Relaxed point defects in H2Si5C5 (Cmc21)

Each is one defect in a periodic cell, named by the atoms that it adds and removes. Nearby atoms may have rearranged, and its site needn't be the most stable one. Unless it was free, the lattice is the bulk crystal's, which may come from another functional.

One C vacancy (C59H24Si60, charge -1, atomic moments summing to 0.4 μB), loosely relaxed in r2SCAN+rVV10:
143
Lattice="0 0 8.7278 -9.2504 0 0 -4.6252 -17.8067 0" pbc="T T T"
Si -10.792 -8.152 0.002
Si -7.71 -8.153 0.003
Si -7.71 -2.017 0.01
Si -4.627 -2.016 0.011
Si -1.545 -2.016 0.01
C -12.324 -14.29 1.034
C -6.181 -14.298 1.025
C -6.18 -11.186 1.035
C -3.07 -11.184 1.038
C -9.25 -14.297 1.083
C -9.249 -11.207 1.089
C -6.163 -8.153 1.094
C -3.088 -8.152 1.093
C -9.251 -8.14 1.093
C -9.252 -5.072 1.085
C -6.167 -5.078 1.088
C -3.086 -5.077 1.088
C -9.253 -2.035 1.058
C -6.169 -2.037 1.062
C -3.086 -2.037 1.061
H -9.25 -17.045 1.377
H -12.487 -17.008 1.482
H -6.012 -17.013 1.484
H -9.253 -1.12 1.671
H -6.172 -1.124 1.679
H -3.086 -1.124 1.679
Si -12.41 -12.725 2.127
Si -6.095 -12.737 2.109
Si -9.25 -15.796 2.205
Si -12.361 -15.713 2.228
Si -6.14 -15.716 2.226
Si -9.248 -12.751 2.176
Si -9.25 -9.685 2.185
Si -6.161 -9.715 2.181
Si -3.089 -9.713 2.181
Si -9.252 -6.611 2.18
Si -6.166 -6.624 2.179
Si -3.086 -6.623 2.179
Si -9.252 -3.539 2.182
Si -6.169 -3.545 2.184
Si -3.085 -3.545 2.184
C -10.8 -15.764 3.246
C -7.7 -15.765 3.245
C -4.625 -15.458 3.275
C -10.803 -12.742 3.253
C -7.69 -12.742 3.25
C -4.624 -9.813 3.28
C -10.795 -9.681 3.268
C -7.706 -9.681 3.267
C -10.794 -6.606 3.268
C -7.709 -6.607 3.267
C -4.626 -6.649 3.271
C -4.628 -3.553 3.267
C -7.711 -3.534 3.267
C -1.544 -3.534 3.267
H -7.719 -0.779 3.531
H -4.628 -0.803 3.515
H -1.536 -0.778 3.532
H -10.826 -16.676 3.862
H -7.674 -16.676 3.862
H -4.627 -16.266 4.031
Si -10.798 -14.253 4.367
Si -7.701 -14.255 4.366
Si -4.614 -11.456 4.442
Si -10.797 -11.224 4.36
Si -7.699 -11.223 4.358
Si -10.794 -8.152 4.357
Si -7.707 -8.152 4.356
Si -4.626 -8.221 4.361
Si -7.71 -5.076 4.361
Si -4.627 -5.1 4.362
Si -1.544 -5.076 4.361
Si -7.712 -2.013 4.373
Si -4.627 -2.028 4.37
Si -1.542 -2.013 4.373
Si -4.625 -13.935 4.464
C -9.25 -14.273 5.44
C -9.248 -11.214 5.442
C -3.083 -8.151 5.446
C -9.25 -8.14 5.441
C -6.168 -8.15 5.445
C -9.252 -2.036 5.425
C -6.169 -2.038 5.421
C -3.086 -2.037 5.421
C -12.306 -14.255 5.485
C -6.196 -14.259 5.483
C -6.193 -11.21 5.479
C -3.051 -11.211 5.489
C -9.252 -5.073 5.451
C -6.169 -5.077 5.45
C -3.085 -5.077 5.451
H -12.329 -17.015 5.671
H -9.251 -17.026 5.668
H -6.166 -17.018 5.672
H -9.253 -1.121 6.039
H -6.163 -1.123 6.035
H -3.093 -1.123 6.035
Si -12.331 -15.791 6.537
Si -9.25 -15.8 6.529
Si -6.169 -15.793 6.536
Si -9.249 -12.744 6.542
Si -9.248 -9.679 6.533
Si -6.174 -9.683 6.54
Si -3.075 -9.682 6.544
Si -9.251 -6.616 6.541
Si -6.166 -6.619 6.539
Si -3.087 -6.619 6.539
Si -9.252 -3.54 6.548
Si -6.168 -3.542 6.546
Si -3.086 -3.542 6.546
Si -12.304 -12.737 6.577
Si -6.194 -12.737 6.572
C -10.785 -15.795 7.586
C -7.716 -15.798 7.586
C -4.624 -15.791 7.577
C -10.768 -12.743 7.649
C -7.73 -12.743 7.646
C -4.625 -12.739 7.63
C -10.78 -9.667 7.627
C -7.719 -9.667 7.629
C -4.625 -9.665 7.619
C -10.795 -6.61 7.632
C -7.708 -6.611 7.632
C -4.626 -6.609 7.632
C -7.71 -3.535 7.63
C -4.628 -3.535 7.631
C -1.545 -3.535 7.63
H -7.707 -0.784 7.894
H -4.627 -0.785 7.893
H -1.547 -0.784 7.894
H -10.772 -16.702 8.211
H -7.725 -16.7 8.218
H -4.625 -16.692 8.211
Si -10.781 -14.286 8.721
Si -7.721 -14.289 8.716
Si -4.625 -14.286 8.705
Si -10.779 -11.208 8.722
Si -7.721 -11.208 8.719
Si -4.625 -11.2 8.708
Si -4.626 -8.152 8.727
Si -7.709 -5.078 8.725
Si -4.627 -5.078 8.725
Si -1.545 -5.078 8.725

One interstitial Si atom (C60H24Si61, charge +2), loosely relaxed in r2SCAN+rVV10:
145
Lattice="0 0 8.7278 -9.2504 0 0 -4.6252 -17.8067 0" pbc="T T T"
Si -10.791 -8.142 0.003
Si -7.708 -8.137 0.001
Si -4.626 -8.142 0.002
Si -7.707 -5.071 0.018
Si -4.629 -5.086 0.022
Si -1.535 -5.085 0.023
Si -7.706 -1.988 0.024
Si -4.62 -2.012 0.028
Si -1.541 -2.011 0.028
C -9.261 -14.243 1.037
C -6.159 -14.244 1.038
C -12.335 -14.263 1.073
C -9.252 -11.192 1.073
C -6.167 -11.193 1.073
C -3.084 -11.199 1.077
C -9.249 -8.127 1.087
C -6.167 -8.127 1.087
C -3.083 -8.131 1.087
C -9.249 -5.056 1.108
C -6.165 -5.056 1.107
C -3.082 -5.062 1.104
C -9.252 -2.012 1.076
C -6.16 -2.011 1.075
C -3.081 -2.029 1.079
H -12.332 -17.027 1.32
H -9.222 -17.012 1.326
H -6.197 -17.014 1.327
H -9.255 -1.09 1.682
H -6.158 -1.09 1.681
H -3.081 -1.102 1.674
Si -9.268 -15.743 2.126
Si -6.151 -15.745 2.127
Si -12.334 -15.788 2.163
Si -12.335 -12.727 2.172
Si -9.253 -12.718 2.164
Si -6.167 -12.718 2.164
Si -9.25 -9.665 2.175
Si -6.168 -9.665 2.175
Si -3.084 -9.67 2.176
Si -9.246 -6.608 2.188
Si -6.169 -6.608 2.188
Si -3.083 -6.613 2.187
Si -9.237 -3.525 2.191
Si -6.176 -3.525 2.19
Si -3.082 -3.538 2.188
C -7.71 -15.633 3.122
C -10.786 -15.771 3.208
C -4.633 -15.772 3.208
C -10.791 -12.736 3.255
C -7.71 -12.706 3.252
C -4.628 -12.736 3.255
C -10.791 -9.665 3.261
C -7.709 -9.651 3.263
C -4.626 -9.665 3.261
C -10.79 -6.604 3.272
C -7.707 -6.589 3.276
C -4.625 -6.604 3.272
C -7.707 -3.51 3.287
C -4.616 -3.541 3.286
C -1.547 -3.54 3.286
H -7.706 -0.749 3.556
H -7.718 -16.572 3.703
H -4.37 -0.779 3.711
H -1.792 -0.774 3.715
H -10.783 -16.688 3.82
H -4.634 -16.688 3.82
Si -10.797 -14.269 4.342
Si -4.622 -14.269 4.342
Si -7.71 -14.222 4.345
Si -10.793 -11.199 4.35
Si -4.626 -11.2 4.349
Si -7.709 -11.181 4.351
Si -10.79 -8.146 4.365
Si -7.708 -8.132 4.365
Si -4.627 -8.147 4.365
Si -7.707 -5.07 4.372
Si -4.631 -5.108 4.38
Si -1.533 -5.107 4.381
Si -7.707 -1.993 4.379
Si -4.667 -2.144 4.459
Si -1.497 -2.144 4.46
Si -3.08 -0.131 4.888
C -12.335 -14.281 5.429
C -9.251 -14.274 5.428
C -6.169 -14.275 5.427
C -9.251 -11.194 5.437
C -6.167 -11.194 5.437
C -3.084 -11.201 5.433
C -3.083 -8.142 5.449
C -9.25 -8.129 5.452
C -6.167 -8.129 5.452
C -9.248 -5.061 5.465
C -6.167 -5.061 5.464
C -3.082 -5.097 5.457
C -9.232 -2.017 5.464
C -6.182 -2.017 5.464
C -3.082 -2.047 5.524
H -12.333 -17.038 5.71
H -9.36 -17.03 5.737
H -6.059 -17.029 5.736
H -9.248 -1.107 6.082
H -6.164 -1.107 6.081
Si -12.335 -15.789 6.541
Si -12.335 -12.729 6.521
Si -9.254 -12.719 6.53
Si -6.165 -12.718 6.53
Si -9.251 -9.667 6.542
Si -6.167 -9.667 6.542
Si -3.084 -9.677 6.54
H -3.084 -1.533 6.509
Si -9.283 -15.735 6.576
Si -6.138 -15.734 6.577
Si -9.247 -6.611 6.555
Si -6.168 -6.61 6.555
Si -3.082 -6.638 6.56
Si -3.081 -3.668 6.622
Si -9.236 -3.555 6.581
Si -6.177 -3.555 6.581
C -10.809 -15.76 7.61
C -7.71 -15.787 7.572
C -4.611 -15.762 7.609
C -10.798 -12.724 7.608
C -7.71 -12.727 7.609
C -4.621 -12.725 7.608
C -10.793 -9.663 7.626
C -7.709 -9.661 7.627
C -4.625 -9.663 7.626
C -10.79 -6.599 7.643
C -7.708 -6.591 7.644
C -4.625 -6.599 7.642
C -4.626 -3.536 7.65
C -7.707 -3.519 7.659
C -1.537 -3.536 7.65
H -7.707 -0.761 7.9
H -4.584 -0.791 7.883
H -1.576 -0.791 7.883
H -10.798 -16.665 8.237
H -7.71 -16.678 8.22
H -4.624 -16.667 8.236
Si -10.808 -14.237 8.711
Si -7.71 -14.246 8.703
Si -4.612 -14.238 8.711
Si -10.795 -11.195 8.715
Si -7.709 -11.194 8.716
Si -4.624 -11.195 8.715

One interstitial Si atom (C60H24Si61, charge +4), loosely relaxed in r2SCAN+rVV10:
145
Lattice="0 0 8.7278 -9.2504 0 0 -4.6252 -17.8067 0" pbc="T T T"
Si -7.705 -14.239 0.032
Si -10.793 -11.187 0.005
Si -7.709 -11.177 0.012
Si -4.626 -11.189 0.005
Si -10.791 -8.123 0.018
Si -7.708 -8.116 0.017
Si -4.625 -8.123 0.018
Si -4.631 -5.059 0.035
Si -1.533 -5.059 0.035
Si -7.707 -5.044 0.027
Si -7.707 -1.958 0.035
Si -4.627 -1.982 0.035
Si -1.536 -1.981 0.034
C -12.334 -14.311 1.069
C -9.257 -14.279 1.088
C -6.16 -14.289 1.095
C -9.252 -11.201 1.092
C -6.166 -11.203 1.094
C -3.084 -11.209 1.09
C -9.25 -8.119 1.103
C -6.167 -8.12 1.103
C -3.083 -8.123 1.104
C -9.248 -5.03 1.12
C -6.168 -5.032 1.121
C -3.082 -5.037 1.116
C -9.251 -1.981 1.086
C -6.163 -1.98 1.086
C -3.082 -1.995 1.081
H -9.3 -17.017 1.347
H -6.112 -17.03 1.346
H -12.324 -17.065 1.362
H -9.248 -1.072 1.712
H -6.169 -1.072 1.713
H -3.081 -1.089 1.711
Si -12.334 -15.819 2.181
Si -9.383 -15.763 2.16
Si -6.048 -15.785 2.17
Si -12.335 -12.73 2.175
Si -9.266 -12.71 2.184
Si -6.153 -12.715 2.184
Si -9.251 -9.651 2.192
Si -6.166 -9.652 2.193
Si -3.083 -9.656 2.192
Si -9.245 -6.584 2.199
Si -6.171 -6.585 2.2
Si -3.083 -6.588 2.197
Si -9.234 -3.494 2.201
Si -6.181 -3.494 2.2
Si -3.082 -3.507 2.192
H -7.793 -16.702 2.395
C -7.69 -15.969 3.255
C -10.818 -15.787 3.277
C -4.594 -15.788 3.273
C -7.71 -12.759 3.254
C -10.797 -12.746 3.272
C -4.622 -12.747 3.272
C -10.792 -9.66 3.279
C -7.709 -9.665 3.278
C -4.625 -9.661 3.279
C -10.79 -6.574 3.284
C -7.708 -6.578 3.29
C -4.625 -6.576 3.284
C -7.707 -3.482 3.3
C -4.617 -3.471 3.292
C -1.548 -3.47 3.292
H -7.709 -0.715 3.541
H -4.233 -0.56 3.739
H -1.905 -0.563 3.741
H -10.84 -16.709 3.88
H -4.568 -16.707 3.882
Si -7.696 -17.464 4.424
Si -10.819 -14.256 4.371
Si -4.6 -14.259 4.366
Si -7.717 -14.222 4.365
Si -10.798 -11.186 4.369
Si -7.709 -11.184 4.37
Si -4.619 -11.187 4.368
Si -10.792 -8.122 4.381
Si -7.708 -8.12 4.38
Si -4.624 -8.122 4.381
Si -4.626 -5.074 4.4
Si -1.539 -5.073 4.4
Si -7.707 -5.047 4.381
Si -7.707 -1.956 4.374
Si -4.622 -2.135 4.526
Si -1.54 -2.135 4.527
C -9.245 -14.303 5.427
C -6.18 -14.308 5.421
C -12.336 -14.287 5.465
C -9.25 -11.205 5.453
C -6.168 -11.208 5.452
C -3.084 -11.207 5.46
C -9.25 -8.12 5.466
C -6.166 -8.121 5.466
C -3.083 -8.126 5.467
C -3.082 -5.056 5.479
C -9.248 -5.035 5.473
C -6.166 -5.035 5.472
C -9.242 -1.951 5.455
C -6.17 -1.95 5.453
C -3.081 -2.025 5.531
H -8.834 -17.059 5.566
H -6.58 -17.073 5.575
H -12.332 -17.057 5.664
H -9.252 -1.078 6.124
H -6.161 -1.079 6.125
H -3.086 -1.25 6.317
Si -12.334 -15.833 6.516
Si -12.335 -12.728 6.548
Si -9.234 -15.696 6.615
Si -6.183 -15.69 6.62
Si -9.25 -12.703 6.558
Si -6.17 -12.705 6.558
Si -9.251 -9.65 6.558
Si -6.166 -9.651 6.558
Si -3.084 -9.659 6.557
Si -9.248 -6.588 6.569
Si -6.167 -6.588 6.569
Si -3.083 -6.607 6.575
Si -3.081 -3.598 6.639
Si -9.243 -3.529 6.586
Si -6.171 -3.529 6.586
C -10.784 -15.84 7.573
C -7.709 -15.797 7.627
C -4.632 -15.839 7.573
C -10.789 -12.753 7.632
C -4.63 -12.754 7.633
C -7.71 -12.747 7.642
C -10.792 -9.664 7.643
C -7.708 -9.659 7.643
C -4.626 -9.665 7.644
C -10.79 -6.582 7.656
C -7.707 -6.572 7.655
C -4.626 -6.581 7.657
C -7.707 -3.478 7.654
C -4.632 -3.505 7.666
C -1.531 -3.505 7.667
H -7.707 -0.725 7.911
H -4.603 -0.748 7.901
H -1.559 -0.748 7.899
H -10.767 -16.738 8.21
H -4.655 -16.738 8.208
H -7.707 -16.701 8.255
Si -10.801 -14.271 8.712
Si -4.62 -14.274 8.715

One interstitial Si atom (C60H24Si61, charge -2), loosely relaxed in r2SCAN+rVV10:
145
Lattice="0 0 8.7278 -9.2504 0 0 -4.6252 -17.8067 0" pbc="T T T"
Si -10.77 -14.281 0.029
Si -7.671 -14.276 0.001
Si -4.567 -14.284 0.025
Si -10.769 -11.219 0.02
Si -7.68 -11.222 0.017
Si -4.598 -11.226 0.018
Si -10.779 -8.173 0.03
Si -7.699 -8.167 0.029
Si -4.613 -8.164 0.03
Si -7.712 -5.115 0.043
Si -1.548 -5.114 0.045
Si -7.713 -2.072 0.008
Si -4.63 -2.074 0.025
Si -1.557 -2.081 0.013
Si -4.625 -5.122 0.051
H -12.374 -16.76 0.982
C -9.264 -2.111 1.025
C -12.291 -14.263 1.126
C -9.204 -14.276 1.078
C -6.132 -14.28 1.079
C -9.222 -11.223 1.102
C -6.141 -11.219 1.102
C -3.059 -11.209 1.104
C -9.238 -8.164 1.114
C -6.155 -8.167 1.114
C -3.071 -8.157 1.114
C -9.254 -5.11 1.128
C -6.172 -5.105 1.128
C -3.085 -5.106 1.134
C -6.17 -2.089 1.054
C -3.09 -2.073 1.079
H -9.215 -17.031 1.368
H -6.106 -17.032 1.37
H -9.303 -1.182 1.611
H -6.175 -1.16 1.656
H -3.087 -1.155 1.686
Si -12.285 -15.888 2.195
Si -9.197 -15.776 2.191
Si -6.125 -15.779 2.194
Si -9.216 -12.753 2.192
Si -12.303 -12.737 2.193
Si -6.132 -12.748 2.19
Si -9.236 -9.693 2.201
Si -6.149 -9.695 2.204
Si -3.059 -9.686 2.2
Si -9.24 -6.641 2.214
Si -6.166 -6.639 2.211
Si -3.084 -6.634 2.215
Si -9.25 -3.568 2.22
Si -6.185 -3.567 2.224
Si -3.088 -3.566 2.221
H -9.272 -0.514 3.133
C -7.662 -15.785 3.245
C -10.709 -15.705 3.234
C -4.607 -15.69 3.242
Si -7.815 -0.328 3.247
C -7.675 -12.761 3.281
C -10.758 -12.719 3.282
C -4.592 -12.713 3.28
C -10.773 -9.682 3.289
C -7.69 -9.703 3.294
C -4.605 -9.678 3.29
C -7.704 -6.658 3.298
C -10.787 -6.632 3.301
C -4.624 -6.632 3.299
C -7.717 -3.607 3.318
C -4.637 -3.561 3.3
C -1.547 -3.558 3.299
H -4.656 -0.811 3.621
H -1.741 -0.823 3.635
H -7.663 -16.713 3.838
H -10.65 -16.583 3.893
H -4.704 -16.539 3.938
Si -7.672 -14.289 4.379
Si -10.748 -14.244 4.366
Si -4.585 -14.225 4.372
Si -10.767 -11.201 4.384
Si -7.679 -11.231 4.384
Si -4.598 -11.207 4.382
Si -10.778 -8.165 4.394
Si -7.7 -8.176 4.394
Si -4.614 -8.153 4.395
Si -7.71 -5.134 4.4
Si -4.628 -5.108 4.394
Si -1.54 -5.097 4.393
Si -4.651 -2.065 4.44
Si -1.578 -2.065 4.439
Si -7.71 -2.106 4.476
C -12.294 -14.262 5.449
C -9.214 -14.285 5.462
C -6.129 -14.281 5.459
C -9.223 -11.225 5.469
C -6.139 -11.22 5.468
C -3.056 -11.213 5.471
C -9.239 -8.168 5.48
C -6.155 -8.171 5.48
C -3.072 -8.16 5.477
C -9.253 -5.121 5.483
C -6.166 -5.119 5.483
C -3.084 -5.112 5.474
C -9.293 -2.115 5.495
C -6.161 -2.131 5.518
C -3.115 -2.103 5.491
H -12.288 -16.999 5.643
H -9.224 -17.045 5.729
H -6.129 -17.037 5.711
H -9.268 -1.193 6.097
H -6.184 -1.207 6.116
H -3.11 -1.186 6.101
Si -12.288 -15.786 6.545
Si -9.22 -15.802 6.565
Si -6.125 -15.8 6.555
Si -9.215 -12.755 6.56
Si -12.304 -12.743 6.56
Si -6.13 -12.749 6.559
Si -9.238 -9.695 6.565
Si -6.149 -9.698 6.569
Si -3.057 -9.691 6.566
Si -9.241 -6.644 6.575
Si -6.162 -6.644 6.573
Si -3.085 -6.636 6.573
Si -9.277 -3.606 6.593
Si -6.162 -3.615 6.607
Si -3.093 -3.605 6.589
C -10.758 -15.78 7.617
C -7.669 -15.786 7.607
C -4.584 -15.782 7.6
C -10.759 -12.753 7.648
C -4.591 -12.756 7.65
C -7.674 -12.748 7.639
C -10.772 -9.695 7.655
C -7.691 -9.694 7.657
C -4.604 -9.694 7.653
C -10.789 -6.64 7.665
C -7.703 -6.639 7.664
C -4.621 -6.639 7.667
C -7.718 -3.6 7.66
C -4.622 -3.607 7.682
C -1.564 -3.606 7.668
H -7.707 -0.838 7.89
H -4.626 -0.844 7.901
H -1.563 -0.841 7.9
H -10.776 -16.702 8.218
H -7.665 -16.698 8.225
H -4.574 -16.703 8.2

One interstitial Si atom (C60H24Si61, charge +1, atomic moments summing to 0.4 μB), loosely relaxed in r2SCAN+rVV10:
145
Lattice="0 0 8.7278 -9.2504 0 0 -4.6252 -17.8067 0" pbc="T T T"
Si -4.583 -14.222 0.009
Si -10.791 -8.14 0.005
Si -7.709 -8.137 0.004
Si -4.625 -8.139 0.006
Si -7.723 -5.077 0.022
Si -4.642 -5.085 0.024
Si -1.555 -5.084 0.021
Si -7.731 -2.002 0.02
Si -4.641 -2.022 0.023
Si -1.573 -2.018 0.019
C -9.231 -14.238 1.04
C -12.304 -14.243 1.089
C -6.139 -14.241 1.053
C -9.238 -11.189 1.078
C -6.154 -11.19 1.079
C -3.07 -11.193 1.083
C -9.249 -8.128 1.091
C -6.168 -8.131 1.09
C -3.082 -8.132 1.091
C -9.268 -5.061 1.11
C -6.184 -5.071 1.104
C -3.095 -5.067 1.107
C -9.28 -2.021 1.069
C -6.186 -2.026 1.063
C -3.106 -2.036 1.078
H -12.315 -17.008 1.321
H -9.201 -16.999 1.325
H -6.173 -17.008 1.334
H -9.284 -1.099 1.674
H -6.178 -1.111 1.676
H -3.109 -1.113 1.681
Si -9.239 -15.738 2.135
Si -6.139 -15.747 2.146
Si -12.311 -15.775 2.171
Si -12.311 -12.719 2.182
Si -9.23 -12.717 2.169
Si -6.15 -12.717 2.172
Si -9.243 -9.663 2.179
Si -6.161 -9.664 2.18
Si -3.076 -9.667 2.181
Si -9.254 -6.605 2.191
Si -6.175 -6.61 2.19
Si -3.092 -6.611 2.19
Si -9.265 -3.526 2.195
Si -6.193 -3.537 2.186
Si -3.112 -3.538 2.198
C -7.693 -15.649 3.147
C -10.763 -15.762 3.212
C -4.609 -15.757 3.213
C -10.768 -12.73 3.264
C -7.691 -12.704 3.26
C -4.607 -12.725 3.259
C -10.784 -9.665 3.266
C -7.702 -9.652 3.266
C -4.619 -9.665 3.265
C -10.797 -6.608 3.274
C -7.715 -6.594 3.278
C -4.634 -6.612 3.275
C -4.65 -3.565 3.276
C -7.731 -3.52 3.282
C -1.57 -3.534 3.296
H -4.813 -0.881 3.471
H -7.757 -0.762 3.575
H -7.779 -16.609 3.697
H -1.833 -0.786 3.696
H -10.745 -16.684 3.815
H -4.601 -16.671 3.827
Si -4.6 -14.257 4.35
Si -10.771 -14.267 4.352
Si -7.688 -14.227 4.354
Si -10.777 -11.198 4.357
Si -7.696 -11.181 4.358
Si -4.613 -11.195 4.355
Si -10.791 -8.145 4.369
Si -7.708 -8.131 4.368
Si -4.627 -8.145 4.367
Si -7.72 -5.071 4.374
Si -4.646 -5.1 4.374
Si -1.549 -5.105 4.382
Si -4.743 -2.073 4.364
Si -7.735 -2.011 4.393
Si -1.533 -2.139 4.495
Si -2.839 -0.154 4.979
C -12.312 -14.276 5.438
C -9.227 -14.265 5.437
C -6.142 -14.23 5.432
C -9.237 -11.192 5.444
C -6.153 -11.18 5.443
C -3.071 -11.2 5.44
C -9.25 -8.131 5.455
C -6.167 -8.127 5.456
C -3.083 -8.148 5.453
C -9.262 -5.071 5.466
C -6.181 -5.067 5.466
C -3.096 -5.114 5.454
C -3.184 -2.114 5.466
C -9.254 -2.048 5.479
C -6.217 -2.042 5.468
H -12.318 -17.032 5.744
H -9.372 -17.007 5.723
H -5.764 -16.863 5.672
H -9.263 -1.134 6.09
H -6.201 -1.117 6.065
H -3.282 -1.548 6.42
Si -12.317 -12.728 6.53
Si -9.235 -12.721 6.535
Si -6.147 -12.703 6.534
Si -9.244 -9.666 6.545
Si -6.16 -9.66 6.546
Si -3.077 -9.677 6.544
Si -12.302 -15.78 6.565
Si -9.247 -15.757 6.563
Si -6.06 -15.702 6.564
Si -9.255 -6.612 6.557
Si -6.175 -6.607 6.556
Si -3.09 -6.638 6.558
Si -3.111 -3.661 6.591
Si -9.255 -3.568 6.589
Si -6.194 -3.552 6.577
C -7.653 -15.787 7.548
C -10.768 -15.747 7.621
C -4.564 -15.72 7.647
C -10.78 -12.719 7.616
C -7.69 -12.722 7.614
C -4.603 -12.714 7.62
C -10.785 -9.662 7.631
C -7.702 -9.661 7.631
C -4.618 -9.66 7.632
C -10.799 -6.604 7.643
C -7.716 -6.597 7.645
C -4.631 -6.603 7.644
C -1.566 -3.546 7.644
C -7.726 -3.538 7.665
C -4.644 -3.549 7.65
H -7.737 -0.776 7.893
H -4.599 -0.803 7.874
H -1.605 -0.802 7.869
H -10.765 -16.655 8.244
H -7.642 -16.684 8.189
H -4.6 -16.64 8.251
Si -7.678 -14.252 8.698
Si -10.778 -14.234 8.72
Si -10.782 -11.193 8.72
Si -7.696 -11.194 8.721
Si -4.61 -11.19 8.722

One interstitial Si atom (C60H24Si61, charge +3, atomic moments summing to 0.6 μB), loosely relaxed in r2SCAN+rVV10:
145
Lattice="0 0 8.7278 -9.2504 0 0 -4.6252 -17.8067 0" pbc="T T T"
Si -7.707 -14.247 0.031
Si -10.793 -11.187 0.007
Si -7.709 -11.179 0.013
Si -4.627 -11.188 0.007
Si -10.79 -8.125 0.016
Si -7.708 -8.118 0.016
Si -4.626 -8.125 0.016
Si -4.631 -5.062 0.03
Si -1.534 -5.062 0.029
Si -7.707 -5.048 0.022
Si -7.707 -1.971 0.031
Si -4.626 -1.992 0.029
Si -1.537 -1.992 0.028
C -12.334 -14.291 1.083
C -9.257 -14.268 1.099
C -6.161 -14.276 1.103
C -9.252 -11.198 1.096
C -6.167 -11.2 1.097
C -3.084 -11.204 1.092
C -9.249 -8.121 1.103
C -6.167 -8.122 1.103
C -3.083 -8.124 1.101
C -9.247 -5.04 1.116
C -6.168 -5.04 1.116
C -3.082 -5.046 1.11
C -9.251 -1.995 1.081
C -6.162 -1.995 1.082
C -3.081 -2.007 1.075
H -12.327 -17.046 1.364
H -9.287 -17.008 1.358
H -6.123 -17.02 1.356
H -9.247 -1.085 1.704
H -6.169 -1.085 1.705
H -3.08 -1.098 1.699
Si -12.334 -15.801 2.187
Si -9.373 -15.754 2.171
Si -6.053 -15.771 2.177
Si -12.335 -12.724 2.183
Si -9.265 -12.708 2.19
Si -6.154 -12.713 2.19
Si -9.252 -9.651 2.193
Si -6.166 -9.653 2.193
Si -3.084 -9.656 2.191
Si -9.245 -6.588 2.198
Si -6.17 -6.588 2.198
Si -3.083 -6.592 2.196
Si -9.237 -3.506 2.2
Si -6.176 -3.506 2.2
Si -3.082 -3.518 2.192
H -7.777 -16.723 2.437
C -7.695 -15.955 3.265
C -10.818 -15.775 3.28
C -4.596 -15.776 3.277
C -7.71 -12.752 3.261
C -10.797 -12.738 3.279
C -4.622 -12.739 3.279
C -10.793 -9.66 3.28
C -7.709 -9.664 3.279
C -4.625 -9.66 3.28
C -10.79 -6.582 3.283
C -7.708 -6.582 3.288
C -4.625 -6.583 3.283
C -7.707 -3.493 3.295
C -4.618 -3.495 3.287
C -1.546 -3.495 3.287
H -7.707 -0.728 3.542
H -4.312 -0.639 3.704
H -1.838 -0.638 3.706
H -10.841 -16.699 3.879
H -4.568 -16.698 3.88
Si -4.605 -14.251 4.377
Si -10.814 -14.248 4.38
Si -7.714 -14.213 4.384
Si -10.797 -11.184 4.373
Si -7.709 -11.182 4.376
Si -4.621 -11.185 4.372
Si -10.792 -8.123 4.379
Si -7.708 -8.12 4.38
Si -4.625 -8.124 4.379
Si -7.707 -5.051 4.382
Si -4.625 -5.074 4.393
Si -1.539 -5.074 4.393
Si -7.706 -1.969 4.378
Si -7.697 -17.458 4.466
Si -4.618 -2.104 4.481
Si -1.544 -2.106 4.483
C -9.246 -14.281 5.439
C -6.177 -14.283 5.435
C -9.245 -1.974 5.447
C -6.167 -1.973 5.446
C -12.336 -14.277 5.47
C -9.25 -11.199 5.458
C -6.168 -11.199 5.458
C -3.084 -11.204 5.463
C -9.25 -8.121 5.465
C -6.166 -8.121 5.466
C -3.083 -8.132 5.465
C -3.082 -5.072 5.473
C -9.249 -5.042 5.471
C -6.165 -5.041 5.471
C -3.081 -2.061 5.511
H -8.983 -16.982 5.607
H -6.428 -16.987 5.61
H -12.332 -17.042 5.683
H -9.255 -1.086 6.097
H -6.157 -1.085 6.096
H -3.084 -1.273 6.283
Si -12.335 -15.816 6.536
Si -9.241 -15.715 6.602
Si -6.178 -15.713 6.602
Si -12.335 -12.724 6.555
Si -9.247 -12.704 6.56
Si -6.172 -12.705 6.559
Si -9.25 -9.65 6.559
Si -6.167 -9.65 6.559
Si -3.084 -9.66 6.558
Si -9.248 -6.589 6.565
Si -6.167 -6.589 6.565
Si -3.083 -6.611 6.569
Si -3.082 -3.601 6.618
Si -9.245 -3.527 6.578
Si -6.169 -3.526 6.578
C -10.789 -15.81 7.593
C -7.709 -15.769 7.634
C -4.629 -15.81 7.592
C -10.789 -12.745 7.638
C -7.709 -12.74 7.65
C -4.631 -12.746 7.639
C -10.792 -9.663 7.644
C -7.709 -9.658 7.645
C -4.626 -9.663 7.644
C -10.79 -6.586 7.653
C -7.708 -6.578 7.652
C -4.625 -6.586 7.654
C -7.707 -3.49 7.651
C -4.63 -3.515 7.66
C -1.534 -3.515 7.66
H -4.607 -0.754 7.901
H -1.554 -0.755 7.9
H -7.707 -0.736 7.911
H -10.772 -16.719 8.214
H -7.707 -16.692 8.234
H -4.652 -16.72 8.212
Si -10.802 -14.266 8.722
Si -4.619 -14.268 8.724
